Relaxed structures: SrYCuSe3

In SrYCuSe3, one Cu atom in 6 was replaced by Mn, Zn or Pb. All runs used one cell of 36 atoms, in which the atoms and the lattice relaxed.

SrYCuSe3 (Cmcm), relaxed in r2SCAN+rVV10:
{"group": "Cmcm", "cell": {"a": 4.069, "b": 13.449, "c": 10.556}, "sites": [["Cu", "4c", 0, 0.471, 0.75], ["Se", "4c", 0, 0.0777, 0.75], ["Se", "8f", 0, 0.3603, 0.5668], ["Sr", "4c", 0, 0.2493, 0.25], ["Y", "4a", 0, 0, 0]]}

Mn substituting for Cu in SrYCuSe3 (Cmcm), 1 in 6, spin-polarized, relaxed in r2SCAN:
{"group": "Amm2", "cell": {"a": 10.63, "b": 12.285, "c": 13.592}, "sites": [["Cu", "2b", 0.5, 0, 0.8061], ["Cu", "4d", 0, 0.1647, 0.3617], ["Cu", "4e", 0.5, 0.1665, 0.3056], ["Mn", "2a", 0, 0, 0.8581], ["Se", "2a", 0, 0, 0.2555], ["Se", "2b", 0.5, 0, 0.4115], ["Se", "4c", 0.1843, 0, 0.9722], ["Se", "4c", 0.3179, 0, 0.6962], ["Se", "4d", 0, 0.1692, 0.754], ["Se", "4e", 0.5, 0.167, 0.9118], ["Se", "8f", 0.1817, 0.1667, 0.4716], ["Se", "8f", 0.3185, 0.166, 0.1948], ["Sr", "2a", 0, 0, 0.5784], ["Sr", "2b", 0.5, 0, 0.0853], ["Sr", "4d", 0, 0.1674, 0.083], ["Sr", "4e", 0.5, 0.1663, 0.5855], ["Y", "4c", 0.2502, 0, 0.3337], ["Y", "8f", 0.2524, 0.1692, 0.8329]]}

Mn substituting for Cu in SrYCuSe3 (Cmcm), 1 in 6, spin-polarized, relaxed in PBEsol:
{"group": "Amm2", "cell": {"a": 10.474, "b": 12.113, "c": 13.374}, "sites": [["Cu", "2b", 0.5, 0, 0.8056], ["Cu", "4d", 0, 0.1653, 0.3616], ["Cu", "4e", 0.5, 0.1668, 0.3053], ["Mn", "2a", 0, 0, 0.8597], ["Se", "2a", 0, 0, 0.255], ["Se", "2b", 0.5, 0, 0.4116], ["Se", "4c", 0.1844, 0, 0.974], ["Se", "4c", 0.317, 0, 0.6935], ["Se", "4d", 0, 0.1678, 0.7544], ["Se", "4e", 0.5, 0.1668, 0.9121], ["Se", "8f", 0.1826, 0.1668, 0.4737], ["Se", "8f", 0.3173, 0.1662, 0.1928], ["Sr", "2a", 0, 0, 0.5795], ["Sr", "2b", 0.5, 0, 0.0854], ["Sr", "4d", 0, 0.1676, 0.083], ["Sr", "4e", 0.5, 0.1663, 0.5853], ["Y", "4c", 0.25, 0, 0.3338], ["Y", "8f", 0.2515, 0.1685, 0.8328]]}

Mn substituting for Cu in SrYCuSe3 (Cmcm), 1 in 6, spin-polarized, relaxed in r2SCAN+rVV10:
{"group": "Amm2", "cell": {"a": 10.561, "b": 12.231, "c": 13.49}, "sites": [["Cu", "2b", 0.5, 0, 0.8052], ["Cu", "4d", 0, 0.1648, 0.3625], ["Cu", "4e", 0.5, 0.1665, 0.3048], ["Mn", "2a", 0, 0, 0.8593], ["Se", "2a", 0, 0, 0.2557], ["Se", "2b", 0.5, 0, 0.4112], ["Se", "4c", 0.1855, 0, 0.9737], ["Se", "4c", 0.3168, 0, 0.6947], ["Se", "4d", 0, 0.1691, 0.7543], ["Se", "4e", 0.5, 0.167, 0.9116], ["Se", "8f", 0.1827, 0.1667, 0.473], ["Se", "8f", 0.3175, 0.166, 0.1934], ["Sr", "2a", 0, 0, 0.5794], ["Sr", "2b", 0.5, 0, 0.0847], ["Sr", "4d", 0, 0.1674, 0.0835], ["Sr", "4e", 0.5, 0.1663, 0.5849], ["Y", "4c", 0.2502, 0, 0.3337], ["Y", "8f", 0.2522, 0.1691, 0.8329]]}

Zn substituting for Cu in SrYCuSe3 (Cmcm), 1 in 6, relaxed in r2SCAN:
{"group": "Amm2", "cell": {"a": 10.659, "b": 12.241, "c": 13.598}, "sites": [["Cu", "2b", 0.5, 0, 0.8056], ["Cu", "4d", 0, 0.1655, 0.3624], ["Cu", "4e", 0.5, 0.1673, 0.3052], ["Se", "2a", 0, 0, 0.2559], ["Se", "2b", 0.5, 0, 0.4103], ["Se", "4c", 0.1796, 0, 0.9704], ["Se", "4c", 0.3184, 0, 0.6961], ["Se", "4d", 0, 0.1661, 0.7562], ["Se", "4e", 0.5, 0.1665, 0.9123], ["Se", "8f", 0.1814, 0.1673, 0.4721], ["Se", "8f", 0.3188, 0.166, 0.1941], ["Sr", "2a", 0, 0, 0.576], ["Sr", "2b", 0.5, 0, 0.0884], ["Sr", "4d", 0, 0.1682, 0.0828], ["Sr", "4e", 0.5, 0.1655, 0.5858], ["Y", "4c", 0.2499, 0, 0.3342], ["Y", "8f", 0.2554, 0.1704, 0.8322], ["Zn", "2a", 0, 0, 0.8594]]}

Zn substituting for Cu in SrYCuSe3 (Cmcm), 1 in 6, relaxed in PBEsol:
{"group": "Amm2", "cell": {"a": 10.506, "b": 12.079, "c": 13.398}, "sites": [["Cu", "2b", 0.5, 0, 0.8056], ["Cu", "4d", 0, 0.1656, 0.3626], ["Cu", "4e", 0.5, 0.1676, 0.3049], ["Se", "2a", 0, 0, 0.2555], ["Se", "2b", 0.5, 0, 0.4106], ["Se", "4c", 0.1817, 0, 0.9729], ["Se", "4c", 0.3173, 0, 0.6941], ["Se", "4d", 0, 0.167, 0.7557], ["Se", "4e", 0.5, 0.1665, 0.9128], ["Se", "8f", 0.1825, 0.1671, 0.4741], ["Se", "8f", 0.318, 0.166, 0.192], ["Sr", "2a", 0, 0, 0.5764], ["Sr", "2b", 0.5, 0, 0.0881], ["Sr", "4d", 0, 0.168, 0.0824], ["Sr", "4e", 0.5, 0.1655, 0.5859], ["Y", "4c", 0.2499, 0, 0.3341], ["Y", "8f", 0.2551, 0.1704, 0.8322], ["Zn", "2a", 0, 0, 0.8602]]}

Zn substituting for Cu in SrYCuSe3 (Cmcm), 1 in 6, relaxed in r2SCAN+rVV10:
{"group": "Amm2", "cell": {"a": 10.586, "b": 12.187, "c": 13.496}, "sites": [["Cu", "2b", 0.5, 0, 0.8046], ["Cu", "4d", 0, 0.1656, 0.3633], ["Cu", "4e", 0.5, 0.1673, 0.3042], ["Se", "2a", 0, 0, 0.2562], ["Se", "2b", 0.5, 0, 0.4101], ["Se", "4c", 0.1808, 0, 0.972], ["Se", "4c", 0.3172, 0, 0.6946], ["Se", "4d", 0, 0.1663, 0.7565], ["Se", "4e", 0.5, 0.1664, 0.9119], ["Se", "8f", 0.1825, 0.1673, 0.4736], ["Se", "8f", 0.3177, 0.1659, 0.1927], ["Sr", "2a", 0, 0, 0.5771], ["Sr", "2b", 0.5, 0, 0.0875], ["Sr", "4d", 0, 0.1682, 0.0835], ["Sr", "4e", 0.5, 0.1656, 0.5851], ["Y", "4c", 0.2499, 0, 0.3342], ["Y", "8f", 0.2551, 0.1703, 0.8322], ["Zn", "2a", 0, 0, 0.8606]]}

Pb substituting for Cu in SrYCuSe3 (Cmcm), 1 in 6, relaxed in r2SCAN:
{"group": "Amm2", "cell": {"a": 10.615, "b": 12.372, "c": 13.881}, "sites": [["Cu", "2b", 0.5, 0, 0.8083], ["Cu", "4d", 0, 0.1603, 0.3627], ["Cu", "4e", 0.5, 0.1664, 0.3106], ["Pb", "2a", 0, 0, 0.8384], ["Se", "2a", 0, 0, 0.2559], ["Se", "2b", 0.5, 0, 0.4149], ["Se", "4c", 0.2086, 0, 0.988], ["Se", "4c", 0.3193, 0, 0.6992], ["Se", "4d", 0, 0.1951, 0.74], ["Se", "4e", 0.5, 0.1662, 0.9132], ["Se", "8f", 0.1824, 0.1673, 0.4695], ["Se", "8f", 0.3216, 0.1675, 0.2008], ["Sr", "2a", 0, 0, 0.5725], ["Sr", "2b", 0.5, 0, 0.0857], ["Sr", "4d", 0, 0.1589, 0.0736], ["Sr", "4e", 0.5, 0.1675, 0.5854], ["Y", "4c", 0.2515, 0, 0.3331], ["Y", "8f", 0.2533, 0.1681, 0.8329]]}

Pb substituting for Cu in SrYCuSe3 (Cmcm), 1 in 6, relaxed in PBEsol:
{"group": "Amm2", "cell": {"a": 10.468, "b": 12.233, "c": 13.609}, "sites": [["Cu", "2b", 0.5, 0, 0.808], ["Cu", "4d", 0, 0.16, 0.3636], ["Cu", "4e", 0.5, 0.1667, 0.3093], ["Pb", "2a", 0, 0, 0.8447], ["Se", "2a", 0, 0, 0.255], ["Se", "2b", 0.5, 0, 0.4139], ["Se", "4c", 0.2093, 0, 0.9865], ["Se", "4c", 0.3169, 0, 0.6977], ["Se", "4d", 0, 0.1947, 0.7409], ["Se", "4e", 0.5, 0.1666, 0.9134], ["Se", "8f", 0.1833, 0.1667, 0.4726], ["Se", "8f", 0.3204, 0.1662, 0.1966], ["Sr", "2a", 0, 0, 0.5755], ["Sr", "2b", 0.5, 0, 0.0868], ["Sr", "4d", 0, 0.1597, 0.0729], ["Sr", "4e", 0.5, 0.1663, 0.5863], ["Y", "4c", 0.2506, 0, 0.3338], ["Y", "8f", 0.255, 0.1718, 0.8326]]}

Pb substituting for Cu in SrYCuSe3 (Cmcm), 1 in 6, relaxed in r2SCAN+rVV10:
{"group": "Amm2", "cell": {"a": 10.545, "b": 12.315, "c": 13.77}, "sites": [["Cu", "2b", 0.5, 0, 0.8072], ["Cu", "4d", 0, 0.1605, 0.3638], ["Cu", "4e", 0.5, 0.1665, 0.3098], ["Pb", "2a", 0, 0, 0.8397], ["Se", "2a", 0, 0, 0.256], ["Se", "2b", 0.5, 0, 0.4147], ["Se", "4c", 0.2099, 0, 0.989], ["Se", "4c", 0.3181, 0, 0.6974], ["Se", "4d", 0, 0.1951, 0.7401], ["Se", "4e", 0.5, 0.166, 0.913], ["Se", "8f", 0.1834, 0.1674, 0.4712], ["Se", "8f", 0.3205, 0.1674, 0.1993], ["Sr", "2a", 0, 0, 0.5744], ["Sr", "2b", 0.5, 0, 0.0859], ["Sr", "4d", 0, 0.1586, 0.0736], ["Sr", "4e", 0.5, 0.1676, 0.5847], ["Y", "4c", 0.2514, 0, 0.3333], ["Y", "8f", 0.2529, 0.168, 0.8327]]}
